Relaxed structures from a DFT study of As on P's site at the coherent twin boundary on (111) in BP (F-43m); a rotation twin

They can include metastable forms, forms that only their symmetry keeps from distorting, and reference structures, such as a clean host or a free molecule. Many lattices were held, and may come from another functional. Learned potentials proposed many of the starting structures, and made any amorphous part.

A periodic cell with the fault and a point defect at one site (1 As, 168 B and 167 P atoms), relaxed in r2SCAN:
336
Lattice="9.6139 -5.5506 0 0 11.1011 0 0 0 36.678" pbc="T T T"
P 4.806 -2.776 1.935
P 8.012 -2.776 1.935
P 3.205 -0.001 1.935
P 6.41 -0.001 1.937
P 1.603 2.774 1.935
P 4.808 2.775 1.935
P 8.012 2.773 1.935
P 0 5.548 1.935
P 3.205 5.549 1.937
P 6.409 5.55 1.935
P 1.603 8.324 1.935
P 0 11.1 1.936
B 6.408 -3.7 2.587
B 1.603 -0.927 2.589
B 4.807 -0.926 2.59
B 8.012 -0.927 2.59
B 0.001 1.849 2.589
B 6.41 1.849 2.59
B 3.207 1.85 2.587
B 1.603 4.624 2.59
B 4.808 4.624 2.59
B 8.011 4.624 2.589
B 0.001 7.397 2.587
B 3.205 7.4 2.59
P 6.407 -3.699 4.547
P 3.208 1.851 4.547
P 8.011 4.624 4.55
P 0 7.397 4.547
P 1.604 -0.927 4.55
P 4.807 -0.925 4.553
P 8.012 -0.926 4.553
P 6.41 1.85 4.553
P 0 1.85 4.55
P 1.603 4.624 4.553
P 4.808 4.625 4.553
P 3.204 7.4 4.553
B 8.006 -4.623 5.197
B 3.205 -1.85 5.208
B 6.409 -1.85 5.206
B 1.609 0.928 5.197
B 4.808 0.925 5.206
B 8.012 0.924 5.206
B 0 3.699 5.208
B 3.206 3.7 5.206
B 6.41 3.7 5.208
B 1.602 6.475 5.206
B 4.807 6.476 5.206
B 0 9.244 5.197
P 8.007 -4.623 7.153
P 6.409 -1.85 7.168
P 3.205 -1.85 7.171
P 1.608 0.928 7.153
P 4.808 0.926 7.168
P 8.013 0.925 7.168
P 0 3.7 7.17
P 3.206 3.7 7.168
P 6.41 3.701 7.171
P 1.603 6.475 7.168
P 4.807 6.476 7.168
P 0.001 9.244 7.153
B 0.001 0 7.748
B 4.807 -2.775 7.825
B 8.011 -2.776 7.825
B 3.205 0.002 7.825
B 6.41 0 7.825
B 1.604 2.774 7.825
B 4.808 2.776 7.825
B 8.013 2.775 7.825
B 0.001 5.55 7.825
B 3.205 5.55 7.825
B 6.41 5.552 7.825
B 1.602 8.325 7.825
P 4.805 -2.772 9.812
P 7.999 -2.762 9.814
As 0.001 0.002 9.807
P 3.221 0.006 9.814
P 6.41 0.002 9.812
P 1.615 2.788 9.813
P 4.81 2.779 9.812
P 8.009 2.76 9.814
P 0.001 5.548 9.812
P 3.205 5.552 9.812
P 6.393 5.557 9.814
P 1.607 8.311 9.814
B 7.95 -4.588 10.495
B 3.203 -1.847 10.472
B 6.402 -1.84 10.472
B 4.818 0.929 10.472
B 8.009 0.916 10.472
B 1.665 0.962 10.495
B 0 3.699 10.472
B 3.212 3.71 10.472
B 6.412 3.703 10.472
B 1.606 6.466 10.472
B 4.796 6.48 10.472
B 0.001 9.181 10.494
P 8.001 -4.617 12.442
P 3.206 -1.848 12.432
P 6.408 -1.846 12.434
P 1.614 0.934 12.442
P 4.81 0.928 12.434
P 8.012 0.925 12.434
P 0 3.703 12.432
P 3.207 3.704 12.434
P 6.41 3.703 12.432
P 1.603 6.475 12.434
P 4.805 6.479 12.434
P 0.001 9.241 12.442
B 6.403 -3.694 13.096
B 1.604 -0.923 13.085
B 4.807 -0.922 13.087
B 8.011 -0.924 13.087
B 0 1.853 13.085
B 3.211 1.856 13.096
B 6.411 1.853 13.087
B 1.603 4.627 13.087
B 4.808 4.629 13.087
B 8.011 4.627 13.085
B 0 7.396 13.096
B 3.204 7.403 13.088
P 1.603 -0.922 15.048
P 4.806 -0.922 15.05
P 8.012 -0.923 15.05
P 0 1.853 15.048
P 6.41 1.853 15.05
P 1.603 4.628 15.05
P 4.808 4.629 15.05
P 8.012 4.628 15.048
P 6.406 -3.695 15.054
P 3.208 1.855 15.054
P 0 7.399 15.054
P 3.204 7.404 15.05
B 4.805 -2.771 15.706
B 8.011 -2.773 15.704
B 0 0.003 15.702
B 3.205 0.003 15.704
B 6.409 0.003 15.703
B 1.603 2.778 15.704
B 4.809 2.779 15.706
B 8.012 2.778 15.704
B 0 5.551 15.706
B 3.205 5.553 15.703
B 6.409 5.554 15.703
B 1.602 8.328 15.703
P 4.806 -2.772 17.667
P 8.011 -2.773 17.666
P 0 0.003 17.664
P 3.204 0.003 17.666
P 6.409 0.003 17.665
P 1.602 2.778 17.665
P 4.808 2.779 17.667
P 8.011 2.778 17.666
P 0 5.552 17.667
P 3.204 5.553 17.665
P 6.409 5.553 17.665
P 1.602 8.329 17.665
B 8.011 -4.623 18.319
B 3.204 -1.847 18.32
B 6.409 -1.847 18.319
B 1.602 0.928 18.319
B 4.807 0.928 18.319
B 8.011 0.928 18.319
B 0 3.702 18.32
B 3.204 3.703 18.319
B 6.409 3.703 18.32
B 1.602 6.478 18.319
B 4.806 6.479 18.319
B 0 9.254 18.319
P 8.011 -4.623 20.281
P 3.204 -1.848 20.282
P 6.409 -1.848 20.281
P 1.602 0.927 20.281
P 4.806 0.927 20.281
P 8.011 0.927 20.281
P -0.001 3.702 20.281
P 3.204 3.703 20.281
P 6.409 3.703 20.281
P 1.602 6.478 20.281
P 4.806 6.478 20.281
P -0.001 9.253 20.281
B 6.408 -3.698 20.934
B 1.601 -0.923 20.935
B 4.806 -0.923 20.935
B 8.011 -0.923 20.935
B -0.001 1.852 20.935
B 3.204 1.852 20.935
B 6.408 1.852 20.935
B 1.601 4.628 20.935
B 4.806 4.628 20.935
B 8.011 4.628 20.935
B -0.001 7.403 20.934
B 3.204 7.403 20.935
P 6.408 -3.699 22.896
P 9.613 -3.699 22.897
P 1.601 -0.924 22.897
P 4.806 -0.924 22.896
P 8.011 -0.924 22.896
P 3.204 1.852 22.896
P 6.408 1.852 22.896
P 9.613 1.852 22.896
P 1.601 4.627 22.896
P 4.806 4.627 22.896
P 8.01 4.627 22.897
P 3.204 7.402 22.896
B 4.806 -2.774 23.55
B 8.01 -2.774 23.55
B 3.204 0.001 23.55
B 6.408 0.001 23.55
B 9.613 0.001 23.55
B 1.601 2.777 23.55
B 4.806 2.777 23.55
B 8.01 2.776 23.55
B 3.203 5.552 23.55
B 6.408 5.552 23.55
B 1.601 8.327 23.55
B 9.613 -5.549 23.55
P 9.613 -5.55 25.51
P 4.806 -2.775 25.51
P 8.01 -2.775 25.51
P 3.204 0 25.51
P 6.408 0 25.51
P 9.613 0 25.51
P 1.601 2.776 25.51
P 4.806 2.776 25.51
P 8.01 2.776 25.51
P 3.203 5.551 25.51
P 6.408 5.551 25.51
P 1.601 8.326 25.51
B 8.01 -4.625 26.165
B 3.203 -1.85 26.165
B 6.408 -1.85 26.165
B 9.613 -1.85 26.165
B 1.601 0.925 26.165
B 4.806 0.925 26.165
B 8.01 0.925 26.165
B 3.203 3.701 26.165
B 6.408 3.701 26.165
B 9.613 3.7 26.165
B 1.601 6.476 26.165
B 4.806 6.476 26.165
P 1.601 0.924 28.15
P 6.408 -1.851 28.15
P 9.613 -1.851 28.15
P 4.806 0.924 28.15
P 8.011 0.924 28.15
P 3.204 3.7 28.15
P 6.408 3.7 28.15
P 9.613 3.7 28.15
P 1.601 6.475 28.15
P 4.806 6.475 28.15
P 8.011 6.475 28.15
P 3.204 9.25 28.15
B 8.011 -2.776 28.809
B 3.204 -0.001 28.809
B 6.408 -0.001 28.809
B 1.601 2.774 28.809
B 4.806 2.775 28.809
B 8.011 2.775 28.809
B -0.001 5.55 28.809
B 3.204 5.55 28.809
B 6.408 5.55 28.809
B 1.601 8.325 28.809
B 4.806 8.325 28.809
B -0.001 11.1 28.809
P 8.011 -2.776 30.768
P 3.204 -0.001 30.768
P 6.409 -0.001 30.768
P 1.602 2.774 30.768
P 4.806 2.774 30.768
P 8.011 2.774 30.768
P -0.001 5.55 30.768
P 3.204 5.55 30.768
P 6.409 5.55 30.768
P 1.602 8.325 30.768
P 4.806 8.325 30.768
P -0.001 11.1 30.768
B 4.806 -0.926 31.421
B 8.011 -0.926 31.421
B 0 1.849 31.421
B 3.204 1.849 31.421
B 6.409 1.849 31.421
B 1.602 4.624 31.421
B 4.807 4.625 31.421
B 8.011 4.625 31.421
B 0 7.4 31.421
B 3.204 7.4 31.421
B 6.409 7.4 31.421
B 1.602 10.175 31.421
P 4.807 -0.926 33.383
P 8.011 -0.926 33.383
P 0 1.849 33.383
P 3.205 1.849 33.383
P 6.409 1.849 33.383
P 1.602 4.624 33.383
P 4.807 4.624 33.383
P 8.011 4.624 33.383
P 0 7.399 33.383
P 3.204 7.399 33.383
P 6.409 7.4 33.383
P 1.602 10.175 33.382
B 6.409 -1.851 34.036
B 1.602 0.924 34.036
B 4.807 0.924 34.036
B 8.012 0.924 34.036
B 0 3.699 34.036
B 3.205 3.699 34.036
B 6.409 3.699 34.036
B 1.602 6.474 34.036
B 4.807 6.474 34.037
B 8.012 6.474 34.036
B 0 9.25 34.036
B 3.204 9.25 34.036
P 6.409 -1.851 35.998
P 1.602 0.924 35.998
P 4.807 0.924 35.998
P 8.012 0.923 35.998
P 0 3.699 35.997
P 3.205 3.699 35.998
P 6.41 3.699 35.997
P 1.602 6.474 35.998
P 4.807 6.474 35.998
P 8.012 6.474 35.998
P 0 9.249 35.998
P 3.204 9.25 35.997
B 4.806 -2.776 36.651
B 8.012 -2.776 36.652
B 3.205 -0.001 36.651
B 6.409 -0.001 36.652
B 1.603 2.774 36.651
B 4.808 2.774 36.651
B 8.012 2.774 36.652
B 0 5.548 36.651
B 3.205 5.549 36.653
B 6.409 5.549 36.652
B 1.603 8.324 36.651
B 0 11.1 36.652

A periodic cell with the fault and a point defect at one site (1 As, 168 B and 167 P atoms), relaxed in r2SCAN:
336
Lattice="9.6139 -5.5506 0 0 11.1011 0 0 0 36.678" pbc="T T T"
P 9.613 -5.55 1.933
P 4.807 -2.775 1.936
P 8.008 -2.772 1.93
P 3.206 0 1.933
P 6.409 0.001 1.936
P 1.602 2.778 1.933
P 4.81 2.778 1.93
P 8.012 2.776 1.936
P 0 5.551 1.936
P 3.205 5.551 1.936
P 6.409 5.552 1.936
P 1.602 8.323 1.93
B 6.409 -3.699 2.59
B 9.608 -3.696 2.58
B 4.808 -0.925 2.59
B 8.011 -0.924 2.59
B 3.211 1.855 2.58
B 6.409 1.851 2.59
B 1.602 4.627 2.59
B 4.807 4.626 2.59
B 8.011 4.626 2.59
B 0 7.402 2.59
B 3.205 7.401 2.59
B 1.602 10.17 2.58
P 9.608 -3.696 4.537
P 3.211 1.854 4.537
P 1.602 10.17 4.537
P 6.41 -3.7 4.553
P 4.808 -0.925 4.554
P 8.012 -0.925 4.553
P 6.409 1.851 4.553
P 1.602 4.628 4.553
P 4.806 4.626 4.553
P 8.01 4.626 4.553
P 0 7.402 4.553
P 3.205 7.402 4.553
B 1.602 0.926 5.13
B 8.012 -4.626 5.208
B 6.411 -1.85 5.209
B 3.206 -1.848 5.208
B 4.807 0.924 5.208
B 8.012 0.926 5.208
B 0.002 3.702 5.208
B 3.203 3.702 5.208
B 6.408 3.7 5.209
B 9.613 3.702 5.208
B 1.602 6.478 5.209
B 4.807 6.476 5.208
P 6.412 -1.851 7.172
P 9.609 -1.834 7.173
As 1.603 0.926 7.166
P 4.823 0.922 7.173
P 8.012 0.925 7.17
P 3.209 3.717 7.173
P 6.406 3.699 7.171
P 9.603 3.689 7.173
P 1.603 6.48 7.171
P 4.808 6.476 7.17
P 7.996 6.472 7.173
P 3.216 9.24 7.173
B 8.014 -2.776 7.829
B 6.42 -0.001 7.827
B 9.61 0.011 7.826
B 4.805 2.775 7.829
B 8.005 2.767 7.826
B 6.399 5.549 7.827
B 3.209 5.562 7.826
B 1.603 8.329 7.829
B 4.814 8.318 7.826
B 3.266 -0.035 7.852
B 1.602 2.846 7.852
B 9.553 5.516 7.852
P 4.809 -2.777 9.814
P 8.013 -2.775 9.816
P 3.216 -0.006 9.824
P 6.412 0 9.814
P 1.603 2.788 9.824
P 4.806 2.775 9.816
P 8.01 2.774 9.814
P 9.604 5.545 9.824
P -0.001 5.554 9.814
P 3.206 5.554 9.814
P 6.407 5.551 9.814
P 1.603 8.328 9.815
B 6.41 -1.85 10.473
B 9.612 -1.846 10.479
B 1.603 0.926 10.464
B 4.811 0.926 10.479
B 8.012 0.926 10.475
B 3.207 3.705 10.479
B 6.409 3.7 10.473
B 9.612 3.697 10.479
B 1.603 6.477 10.473
B 4.807 6.476 10.475
B 8.008 6.476 10.479
B 3.207 9.248 10.479
P 8.009 -4.625 12.436
P 6.409 -1.85 12.433
P 9.612 -1.848 12.436
P 1.603 0.925 12.428
P 4.81 0.926 12.436
P 8.012 0.925 12.434
P 3.207 3.703 12.436
P 6.41 3.7 12.434
P 1.603 6.476 12.433
P 4.807 6.476 12.434
P 0 9.249 12.436
P 3.206 9.249 12.436
B 6.408 -3.699 13.089
B 1.603 -0.925 13.085
B 4.807 -0.925 13.088
B 8.01 -0.924 13.089
B 0 1.851 13.085
B 3.205 1.851 13.085
B 6.41 1.851 13.089
B 1.603 4.626 13.088
B 4.809 4.626 13.089
B 8.011 4.625 13.088
B 0 7.4 13.089
B 3.205 7.4 13.089
P 6.409 -3.7 15.05
P 1.603 -0.925 15.048
P 4.808 -0.925 15.049
P 8.011 -0.925 15.05
P 0.001 1.85 15.048
P 3.205 1.85 15.048
P 6.41 1.851 15.05
P 1.603 4.626 15.049
P 4.808 4.626 15.05
P 8.012 4.625 15.049
P 0 7.4 15.05
P 3.205 7.4 15.05
B 4.807 -2.775 15.703
B 8.012 -2.775 15.702
B 0 0 15.702
B 3.205 0 15.702
B 6.409 0 15.703
B 1.603 2.775 15.702
B 4.807 2.775 15.702
B 8.012 2.775 15.703
B 0 5.55 15.703
B 3.205 5.55 15.703
B 6.41 5.551 15.703
B 1.603 8.326 15.702
P 4.807 -2.775 17.665
P 8.012 -2.775 17.664
P 0 0 17.664
P 3.205 0 17.664
P 6.409 0 17.665
P 1.603 2.775 17.664
P 4.807 2.775 17.664
P 8.012 2.776 17.665
P 0 5.55 17.665
P 3.205 5.55 17.665
P 6.41 5.551 17.665
P 1.603 8.326 17.664
B 8.012 -4.625 18.318
B 3.205 -1.85 18.318
B 6.41 -1.85 18.318
B 1.602 0.925 18.318
B 4.807 0.925 18.318
B 8.012 0.925 18.318
B 0 3.7 18.318
B 3.205 3.7 18.318
B 6.409 3.7 18.318
B 1.602 6.476 18.318
B 4.807 6.476 18.318
B 0 9.251 18.318
P 8.012 -4.625 20.28
P 6.41 -1.85 20.279
P 3.205 -1.85 20.28
P 1.602 0.925 20.279
P 4.807 0.925 20.279
P 8.012 0.925 20.28
P 0 3.7 20.279
P 3.205 3.7 20.279
P 6.409 3.701 20.279
P 1.602 6.476 20.279
P 4.807 6.476 20.28
P 0 9.251 20.28
B 6.409 -3.7 20.933
B 1.602 -0.925 20.933
B 4.807 -0.925 20.933
B 8.012 -0.925 20.933
B 0 1.85 20.933
B 3.205 1.85 20.933
B 6.409 1.85 20.933
B 1.602 4.626 20.933
B 4.807 4.626 20.933
B 8.012 4.626 20.933
B 0 7.401 20.933
B 3.205 7.401 20.933
P 6.409 -3.7 22.895
P 1.602 -0.925 22.895
P 4.807 -0.925 22.894
P 8.012 -0.925 22.895
P 0 1.85 22.895
P 3.205 1.85 22.895
P 6.409 1.85 22.895
P 1.602 4.626 22.895
P 4.807 4.626 22.895
P 8.012 4.626 22.894
P 0 7.401 22.895
P 3.205 7.401 22.895
B 4.807 -2.775 23.548
B 8.011 -2.775 23.548
B 0 0 23.548
B 3.205 0 23.548
B 6.409 0 23.548
B 1.602 2.776 23.548
B 4.807 2.775 23.548
B 8.011 2.776 23.548
B 0 5.551 23.548
B 3.205 5.551 23.548
B 6.409 5.551 23.548
B 1.602 8.326 23.548
P 4.807 -2.775 25.509
P 8.012 -2.775 25.509
P 0 0.001 25.509
P 3.205 0.001 25.509
P 6.409 0 25.508
P 1.602 2.776 25.509
P 4.807 2.776 25.508
P 8.011 2.776 25.509
P 0 5.551 25.509
P 3.205 5.551 25.509
P 6.409 5.551 25.509
P 1.602 8.326 25.509
B 8.011 -4.625 26.164
B 3.205 -1.85 26.163
B 6.409 -1.85 26.163
B 1.602 0.926 26.163
B 4.807 0.925 26.163
B 8.011 0.926 26.163
B 0 3.701 26.164
B 3.204 3.701 26.163
B 6.409 3.701 26.163
B 1.602 6.476 26.164
B 4.807 6.476 26.163
B 0 9.251 26.163
P 8.011 -4.625 28.148
P 3.204 -1.85 28.148
P 6.409 -1.85 28.148
P 1.602 0.926 28.148
P 4.807 0.926 28.148
P 8.011 0.926 28.148
P 0 3.701 28.149
P 3.204 3.701 28.148
P 6.409 3.701 28.148
P 1.602 6.476 28.149
P 4.807 6.476 28.148
P 0 9.252 28.148
B 4.807 -2.775 28.807
B 8.011 -2.775 28.807
B 0 0.001 28.807
B 3.204 0.001 28.807
B 6.409 0.001 28.807
B 1.602 2.776 28.807
B 4.807 2.776 28.807
B 8.011 2.776 28.807
B 0 5.551 28.807
B 3.204 5.551 28.807
B 6.409 5.551 28.807
B 1.602 8.327 28.807
P 4.806 -2.775 30.766
P 8.011 -2.775 30.766
P 0 0.001 30.766
P 3.204 0.001 30.766
P 6.409 0.001 30.766
P 1.602 2.776 30.766
P 4.807 2.776 30.766
P 8.011 2.776 30.766
P 0 5.551 30.766
P 3.204 5.551 30.766
P 6.409 5.551 30.766
P 1.602 8.327 30.766
B 6.409 -3.7 31.419
B 1.602 -0.924 31.42
B 4.806 -0.924 31.419
B 8.011 -0.924 31.42
B 0 1.851 31.42
B 3.204 1.851 31.42
B 6.409 1.851 31.419
B 1.602 4.626 31.419
B 4.807 4.626 31.42
B 8.011 4.626 31.419
B 0 7.401 31.42
B 3.204 7.401 31.419
P 6.409 -3.699 33.381
P 1.602 -0.924 33.381
P 4.806 -0.924 33.381
P 8.011 -0.924 33.381
P 0 1.851 33.381
P 3.204 1.851 33.381
P 6.409 1.851 33.381
P 1.602 4.626 33.381
P 4.807 4.626 33.381
P 8.012 4.627 33.381
P 0 7.402 33.381
P 3.204 7.401 33.381
B 8.011 -4.624 34.035
B 3.204 -1.849 34.035
B 6.408 -1.849 34.034
B 1.602 0.926 34.035
B 4.807 0.926 34.035
B 8.011 0.926 34.035
B 0 3.702 34.035
B 3.205 3.702 34.035
B 6.41 3.702 34.034
B 1.602 6.476 34.034
B 4.807 6.477 34.035
B 0 9.252 34.035
P 8.011 -4.624 35.996
P 3.205 -1.85 35.996
P 6.408 -1.848 35.996
P 1.602 0.926 35.997
P 4.807 0.926 35.996
P 8.011 0.926 35.997
P -0.001 3.702 35.996
P 3.205 3.702 35.997
P 6.41 3.702 35.995
P 1.602 6.475 35.995
P 4.807 6.477 35.997
P 0 9.252 35.996
B 8.009 -2.773 36.648
B -0.001 0.001 36.65
B 3.205 0.001 36.65
B 1.602 2.777 36.65
B 4.809 2.778 36.648
B 1.602 8.325 36.648
B 4.807 -2.774 36.651
B 6.409 0.001 36.651
B 8.012 2.776 36.651
B 0 5.552 36.651
B 3.205 5.552 36.651
B 6.409 5.552 36.651

A periodic cell with the fault and a point defect at one site (1 As, 168 B and 167 P atoms), relaxed in r2SCAN:
336
Lattice="9.6139 -5.5506 0 0 11.1011 0 0 0 36.678" pbc="T T T"
P 4.807 -2.775 1.936
P 8.011 -2.775 1.936
P 0 0.001 1.936
P 3.205 0.001 1.936
P 6.409 0.001 1.936
P 1.602 2.776 1.936
P 4.808 2.776 1.936
P 8.012 2.776 1.936
P 0 5.551 1.936
P 3.205 5.551 1.936
P 6.41 5.551 1.936
P 1.603 8.326 1.936
B 6.409 -3.699 2.589
B 1.602 -0.924 2.59
B 4.807 -0.924 2.59
B 8.011 -0.924 2.589
B 0 1.851 2.59
B 3.205 1.851 2.59
B 6.41 1.851 2.589
B 1.603 4.627 2.589
B 4.808 4.626 2.589
B 8.012 4.626 2.589
B 0 7.401 2.589
B 3.205 7.401 2.589
P 6.408 -3.699 4.551
P 1.602 -0.924 4.551
P 4.807 -0.924 4.551
P 8.01 -0.923 4.551
P -0.001 1.852 4.551
P 3.205 1.852 4.551
P 6.41 1.852 4.551
P 1.602 4.627 4.551
P 4.807 4.627 4.551
P 8.011 4.627 4.551
P -0.001 7.402 4.551
P 3.204 7.402 4.551
B 8.01 -4.623 5.204
B 3.205 -1.85 5.204
B 6.409 -1.848 5.206
B 9.612 -1.847 5.203
B 1.602 0.927 5.204
B 4.808 0.927 5.204
B 8.011 0.927 5.206
B 3.205 3.703 5.204
B 6.409 3.702 5.205
B 1.602 6.477 5.206
B 4.806 6.477 5.206
B -0.001 9.251 5.204
P 8.009 -4.623 7.163
P 3.205 -1.85 7.163
P 6.409 -1.848 7.167
P 9.612 -1.846 7.163
P 1.602 0.927 7.164
P 4.809 0.927 7.163
P 8.011 0.927 7.167
P 3.205 3.705 7.163
P 6.409 3.703 7.167
P 9.613 3.701 7.163
P 1.602 6.478 7.167
P 4.806 6.478 7.167
B 4.807 -2.773 7.823
B 8.012 -2.773 7.822
B 3.209 -0.001 7.813
B 6.409 0.002 7.823
B 1.602 2.784 7.813
B 4.806 2.777 7.821
B 8.011 2.777 7.822
B 9.608 5.55 7.813
B -0.001 5.553 7.823
B 3.204 5.554 7.823
B 6.408 5.553 7.823
B 1.602 8.328 7.822
P 4.805 -2.773 9.809
P 8.01 -2.772 9.808
P 3.209 0 9.794
P 6.408 0.003 9.809
P 9.613 0.002 9.809
P 1.602 2.783 9.794
P 4.807 2.778 9.808
P 8.012 2.778 9.809
P 9.608 5.55 9.794
P 3.205 5.552 9.809
P 6.409 5.554 9.809
P 1.602 8.327 9.808
B 1.602 0.927 10.395
B 8.012 -4.621 10.469
B 3.202 -1.848 10.469
B 6.407 -1.847 10.469
B 9.612 -1.849 10.469
B 4.806 0.929 10.469
B 8.011 0.927 10.47
B 3.205 3.701 10.469
B 6.41 3.703 10.469
B 1.602 6.476 10.469
B 4.806 6.478 10.47
B 0.001 9.253 10.469
P 6.406 -1.847 12.43
P 9.602 -1.837 12.432
As 1.602 0.927 12.431
P 4.822 0.932 12.432
P 8.011 0.927 12.431
P 3.216 3.714 12.432
P 6.412 3.704 12.43
P 9.609 3.687 12.432
P 1.602 6.475 12.43
P 4.807 6.478 12.431
P 7.996 6.482 12.432
P 3.208 9.237 12.432
B 9.551 -3.663 13.11
B 4.805 -0.922 13.086
B 8.004 -0.915 13.085
B 9.61 1.842 13.085
B 3.266 1.888 13.11
B 6.419 1.854 13.085
B 1.602 4.625 13.086
B 4.814 4.635 13.085
B 8.013 4.628 13.086
B 3.208 7.392 13.085
B 6.399 7.405 13.085
B 1.602 10.107 13.11
P 6.407 -3.698 15.049
P 4.807 -0.924 15.048
P 8.01 -0.922 15.05
P 6.411 1.853 15.049
P 1.602 4.627 15.048
P 4.809 4.628 15.049
P 8.011 4.627 15.048
P 0 7.4 15.049
P 3.205 7.4 15.05
P 9.602 -3.693 15.059
P 3.215 1.858 15.059
P 1.602 10.164 15.059
B 9.612 -5.55 15.701
B 4.806 -2.774 15.703
B 8.005 -2.77 15.713
B 3.205 0.001 15.701
B 6.409 0.002 15.704
B 1.602 2.777 15.701
B 4.813 2.78 15.712
B 8.012 2.776 15.703
B -0.001 5.551 15.703
B 3.205 5.551 15.703
B 6.409 5.553 15.703
B 1.602 8.32 15.712
P 4.806 -2.774 17.666
P 8.008 -2.772 17.671
P 0 0.001 17.665
P 3.205 0.001 17.665
P 6.409 0.001 17.666
P 1.602 2.776 17.664
P 4.811 2.778 17.67
P 8.012 2.776 17.666
P 0 5.551 17.666
P 3.205 5.551 17.666
P 6.41 5.552 17.666
P 1.602 8.323 17.671
B 8.011 -4.624 18.32
B 3.204 -1.85 18.32
B 6.407 -1.848 18.323
B 1.602 0.926 18.318
B 4.807 0.926 18.32
B 8.012 0.925 18.32
B 0 3.701 18.32
B 3.205 3.701 18.32
B 6.411 3.702 18.322
B 1.602 6.474 18.323
B 4.807 6.476 18.319
B 0 9.251 18.32
P 8.012 -4.626 20.282
P 3.205 -1.85 20.282
P 6.408 -1.85 20.283
P 1.603 0.925 20.281
P 4.807 0.925 20.282
P 8.012 0.925 20.282
P 0 3.7 20.282
P 3.205 3.7 20.282
P 6.411 3.701 20.283
P 1.602 6.474 20.283
P 4.807 6.475 20.282
P 0 9.251 20.282
B 6.409 -3.701 20.935
B 1.602 -0.926 20.935
B 4.806 -0.925 20.936
B 8.011 -0.926 20.936
B 0 1.849 20.935
B 3.205 1.849 20.935
B 6.41 1.85 20.935
B 1.602 4.624 20.937
B 4.807 4.625 20.936
B 8.012 4.625 20.937
B 0 7.4 20.935
B 3.205 7.4 20.936
P 6.409 -3.701 22.897
P 1.603 -0.926 22.897
P 4.807 -0.926 22.898
P 8.012 -0.926 22.897
P 0.001 1.849 22.897
P 3.205 1.849 22.897
P 6.41 1.849 22.897
P 1.603 4.624 22.898
P 4.807 4.624 22.897
P 8.012 4.625 22.898
P 0 7.4 22.897
P 3.205 7.4 22.897
B 8.012 -2.777 23.551
B 0.001 -0.001 23.551
B 3.205 -0.001 23.551
B 6.41 -0.001 23.551
B 1.603 2.774 23.551
B 4.807 2.774 23.551
B 8.012 2.774 23.551
B 0 5.549 23.551
B 3.205 5.549 23.551
B 6.41 5.549 23.551
B 1.603 8.325 23.551
B 4.807 8.325 23.551
P 8.012 -2.777 25.511
P 3.205 -0.001 25.511
P 6.41 -0.002 25.511
P 1.603 2.773 25.512
P 4.808 2.774 25.511
P 8.012 2.773 25.511
P 0.001 5.549 25.511
P 3.205 5.549 25.511
P 6.41 5.549 25.511
P 1.603 8.324 25.511
P 4.807 8.324 25.511
P 0.001 11.099 25.512
B 6.41 -1.852 26.166
B 1.603 0.923 26.166
B 4.808 0.923 26.166
B 8.012 0.923 26.166
B 0.001 3.698 26.166
B 3.205 3.699 26.166
B 6.41 3.699 26.166
B 1.603 6.474 26.166
B 4.807 6.474 26.166
B 8.012 6.474 26.166
B 0.001 9.249 26.166
B 3.205 9.249 26.166
P 6.41 -1.853 28.151
P 1.603 0.922 28.151
P 4.808 0.923 28.151
P 8.013 0.922 28.151
P 0.001 3.698 28.151
P 3.206 3.698 28.151
P 6.41 3.698 28.151
P 1.603 6.473 28.151
P 4.808 6.473 28.151
P 8.012 6.473 28.151
P 0.001 9.248 28.151
P 3.205 9.249 28.151
B 8.013 -2.778 28.81
B 3.206 -0.002 28.81
B 6.41 -0.002 28.81
B 1.603 2.773 28.809
B 4.808 2.773 28.81
B 8.013 2.773 28.81
B 0.001 5.548 28.81
B 3.206 5.548 28.81
B 6.41 5.548 28.81
B 1.603 8.323 28.81
B 4.808 8.324 28.809
B 0.001 11.099 28.81
P 8.013 -2.778 30.769
P 3.206 -0.002 30.769
P 6.41 -0.002 30.769
P 1.603 2.773 30.768
P 4.808 2.773 30.769
P 8.013 2.773 30.768
P 0.001 5.548 30.769
P 3.206 5.548 30.769
P 6.41 5.548 30.769
P 1.604 8.324 30.769
P 4.808 8.324 30.768
P 0.001 11.099 30.769
B 4.808 -0.927 31.422
B 8.013 -0.927 31.422
B 0.001 1.848 31.422
B 3.206 1.848 31.422
B 6.41 1.848 31.422
B 1.604 4.623 31.422
B 4.808 4.623 31.422
B 8.013 4.623 31.422
B 0.001 7.399 31.422
B 3.206 7.399 31.422
B 6.411 7.399 31.422
B 1.604 10.174 31.422
P 4.808 -0.927 33.383
P 8.013 -0.927 33.383
P 0.001 1.848 33.383
P 3.206 1.848 33.383
P 6.41 1.848 33.383
P 1.603 4.624 33.383
P 4.808 4.623 33.383
P 8.013 4.623 33.383
P 0.001 7.399 33.383
P 3.206 7.399 33.383
P 6.41 7.399 33.383
P 1.603 10.174 33.383
B 3.206 -1.852 34.037
B 6.411 -1.852 34.037
B 1.603 0.923 34.037
B 4.808 0.923 34.037
B 8.013 0.923 34.037
B 0.001 3.699 34.037
B 3.206 3.699 34.037
B 6.41 3.699 34.037
B 1.604 6.474 34.037
B 4.808 6.474 34.037
B 8.013 6.474 34.037
B 0.001 9.249 34.037
P 8.012 -4.626 35.999
P 3.205 -1.851 35.999
P 6.41 -1.851 35.999
P 1.603 0.924 35.999
P 4.808 0.924 35.999
P 8.013 0.924 35.998
P 0.001 3.7 35.998
P 3.205 3.7 35.999
P 6.41 3.699 35.999
P 1.603 6.475 35.998
P 4.808 6.475 35.999
P 0.001 9.25 35.999
B 4.807 -2.776 36.652
B 8.012 -2.776 36.652
B 0.001 0 36.652
B 3.205 0 36.652
B 6.41 0 36.652
B 1.603 2.775 36.652
B 4.808 2.775 36.652
B 8.012 2.775 36.652
B 0.001 5.55 36.652
B 3.205 5.55 36.652
B 6.41 5.55 36.652
B 1.603 8.325 36.652
